Relaxed surfaces of TbZn (Pm-3m)

Miller indices refer to the conventional cell with roughly a = 3.5 Å. A slab's termination, or an adsorbate's site, needn't be the most stable one. Unless it was free, the lattice is the bulk crystal's, which may come from another functional.

A (110) slab (6 Tb and 6 Zn atoms), relaxed in PBEsol:
12
Lattice="3.5159 0 0 0 4.9722 0 0 0 27.8105" pbc="T T F"
Tb 0 2.486 7.716
Zn 1.758 0 7.834
Zn 1.758 2.486 10.087
Tb 0 0 10.247
Tb 0 2.486 12.615
Zn 1.758 0 12.723
Zn 1.758 2.486 15.088
Tb 0 0 15.196
Tb 0 2.486 17.563
Zn 1.758 0 17.723
Zn 1.758 2.486 19.977
Tb 0 0 20.095

A (211) slab (11 Tb and 11 Zn atoms), relaxed in PBEsol:
22
Lattice="4.9722 0 0 0 6.0897 0 0 0 29.7335" pbc="T T F"
Tb 0 2.07 7.807
Zn 0 5.046 7.922
Zn 2.486 3.18 8.941
Tb 2.486 0.066 9.144
Zn 0 0.959 10.584
Tb 0 4.006 10.595
Tb 2.486 2.055 12.008
Zn 2.486 5.137 11.962
Zn 0 3.014 13.447
Tb 0 6.076 13.437
Zn 2.486 1.015 14.867
Tb 2.486 4.06 14.867
Tb 0 2.044 16.296
Zn 0 5.106 16.287
Tb 2.486 6.065 17.725
Zn 2.486 2.982 17.772
Zn 0 1.071 19.149
Tb 0 4.113 19.138
Tb 2.486 1.964 20.589
Zn 2.486 4.94 20.792
Zn 0 3.074 21.811
Tb 0 6.05 21.926

A (100) slab (4 Tb and 4 Zn atoms), relaxed in PBEsol with the first 4 atoms held:
8
Lattice="3.5159 0 0 0 3.5159 0 0 0 27.6856" pbc="T T F"
Tb 0 0 11.206
Zn 1.758 1.758 12.964
Tb 0 0 14.722
Zn 1.758 1.758 16.48
Tb 0 0 7.81
Zn 1.758 1.758 9.429
Tb 0 0 18.271
Zn 1.758 1.758 19.953

A (210) slab (20 Tb and 20 Zn atoms), relaxed in PBEsol:
40
Lattice="3.5159 0 0 0 15.7235 0 0 0 31.1035" pbc="T T F"
Tb 0 0.154 7.918
Zn 1.758 9.851 8.634
Zn 1.758 2.402 8.7
Tb 0 4.789 9.29
Tb 0 12.431 9.267
Zn 1.758 7.229 9.985
Zn 1.758 14.779 9.99
Tb 0 1.504 10.946
Tb 0 9.463 10.905
Zn 1.758 3.887 11.549
Zn 1.758 11.87 11.602
Tb 0 6.273 12.376
Tb 0 14.174 12.421
Zn 1.758 8.591 13.236
Zn 1.758 0.814 13.258
Tb 0 3.184 13.966
Tb 0 10.998 13.989
Zn 1.758 5.565 14.746
Zn 1.758 13.332 14.757
Tb 0 7.883 15.542
Tb 0 15.702 15.562
Zn 1.758 10.254 16.347
Zn 1.758 2.296 16.358
Tb 0 4.677 17.137
Tb 0 12.587 17.115
Zn 1.758 7.048 17.845
Zn 1.758 14.995 17.868
Tb 0 1.589 18.728
Tb 0 9.411 18.683
Zn 1.758 11.715 19.501
Zn 1.758 3.974 19.555
Tb 0 6.358 20.157
Tb 0 14.122 20.198
Zn 1.758 0.633 21.118
Zn 1.758 8.806 21.114
Tb 0 3.073 21.814
Tb 0 11.154 21.836
Zn 1.758 5.459 22.404
Zn 1.758 13.734 22.469
Tb 0 7.708 23.185
